Relaxed surfaces of YAlC (Cmcm)

Miller indices refer to the conventional cell with roughly a = 3.6 Å, b = 16.0 Å, c = 3.8 Å. A slab's termination, or an adsorbate's site, needn't be the most stable one. Unless it was free, the lattice is the bulk crystal's, which may come from another functional.

A (101) slab (16 Al, 16 C and 16 Y atoms), relaxed in r2SCAN with the first 24 atoms held:
48
Lattice="5.1821 0 0 0 16.0133 0 0 0 24.3654" pbc="T T F"
Al 1.996 8.885 10.24
C 1.996 10.789 10.24
Y 4.587 10.823 10.24
Y 1.996 13.197 10.24
C 4.587 13.231 10.24
Al 4.587 15.135 10.24
Al 0.736 0.879 11.535
C 0.736 2.782 11.535
Y 3.327 2.816 11.535
Y 0.736 5.191 11.535
C 3.327 5.225 11.535
Al 3.327 7.128 11.535
Al 4.658 8.885 12.83
Y 2.066 10.823 12.83
C 4.658 10.789 12.83
C 2.066 13.231 12.83
Y 4.658 13.197 12.83
Al 2.066 15.135 12.83
Al 3.397 0.879 14.125
Y 0.806 2.816 14.125
C 3.397 2.782 14.125
C 0.806 5.225 14.125
Y 3.397 5.191 14.125
Al 0.806 7.128 14.125
Al 4.355 8.86 7.72
Al 1.764 15.16 7.72
Y 1.89 10.847 7.764
C 4.506 10.766 7.755
Y 4.481 13.173 7.764
C 1.915 13.254 7.755
Al 3.37 0.934 8.673
Al 0.779 7.072 8.673
Y 0.763 2.834 9.012
C 3.367 2.812 9.007
C 0.776 5.194 9.007
Y 3.354 5.173 9.012
C 2.027 10.819 15.358
Y 4.63 10.841 15.353
Y 2.039 13.179 15.353
C 4.618 13.201 15.358
Al 2.023 8.941 15.693
Al 4.614 15.079 15.693
Al 1.039 0.854 16.645
C 0.887 2.759 16.611
Y 3.504 2.84 16.602
Y 0.913 5.166 16.602
C 3.478 5.248 16.611
Al 3.63 7.153 16.645

A (150) slab (10 Al, 10 C and 10 Y atoms), relaxed in r2SCAN with the first 12 atoms held:
30
Lattice="3.7138 0 0 0 12.0726 0 0 0 26.6554" pbc="T T F"
Y 2.785 0.837 11.22
Al 0.928 3.475 11.472
C 2.785 8.608 11.814
C 0.928 11.58 12.444
Al 2.785 4.64 12.787
Y 0.928 7.278 13.038
Y 2.785 10.205 13.617
Al 0.928 0.77 13.869
C 2.785 5.903 14.211
C 0.928 8.875 14.841
Al 2.785 1.935 15.184
Y 0.928 4.573 15.435
Al 0.928 7.847 8.233
Al 2.785 9.747 8.209
Y 0.928 0.581 8.373
Y 2.785 4.344 9.321
C 2.785 11.439 9.255
C 0.928 6.323 9.549
C 0.928 2.528 9.79
Al 2.785 7.301 10.298
Y 0.928 9.934 10.741
Y 2.785 7.548 15.915
Al 0.928 10.182 16.357
C 2.785 2.882 16.866
C 2.785 11.159 17.106
Y 0.928 1.066 17.334
C 0.928 6.043 17.4
Y 2.785 4.829 18.283
Al 0.928 7.735 18.446
Al 2.785 9.636 18.422

A (110) slab (16 Al, 16 C and 16 Y atoms), relaxed in r2SCAN with the first 20 atoms held:
48
Lattice="7.4275 0 0 0 8.2081 0 0 0 29.4021" pbc="T T F"
Al 0.928 6.953 12.125
Al 4.642 6.953 12.125
Al 2.785 0.459 12.512
Al 6.499 0.459 12.512
C 2.785 2.316 12.931
C 6.499 2.316 12.931
Y 2.785 4.665 13.461
Y 6.499 4.665 13.461
Y 0.928 1.951 14.701
Y 4.642 1.951 14.701
C 0.928 4.301 15.231
C 4.642 4.301 15.231
Al 0.928 6.157 15.65
Al 4.642 6.157 15.65
Al 2.785 7.872 16.037
Al 6.499 7.872 16.037
C 2.785 1.52 16.456
C 6.499 1.52 16.456
Y 2.785 3.87 16.987
Y 6.499 3.87 16.987
Y 4.642 3.204 7.762
Al 4.642 7.375 7.973
C 4.642 5.491 8.074
Al 3.032 0.959 9.136
Al 6.252 0.959 9.136
C 2.967 2.856 9.402
C 6.317 2.856 9.402
Al 0.928 7.794 9.615
Y 2.997 5.235 9.777
Y 6.287 5.235 9.777
C 0.928 6.092 10.38
Y 0.928 2.621 10.964
Y 4.642 2.683 11.264
C 0.928 5.06 11.398
C 4.642 5.084 11.67
Y 0.928 1.049 18.043
Y 4.642 1.003 18.154
C 0.928 3.315 18.862
C 4.642 3.26 18.957
Al 2.856 6.89 19.018
Al 6.428 6.89 19.018
Al 4.642 5.112 19.447
Al 0.928 5.166 19.467
C 2.625 0.46 19.808
C 6.66 0.46 19.808
Y 2.72 2.718 20.33
Y 6.565 2.718 20.33
Y 0.928 7.835 21.137
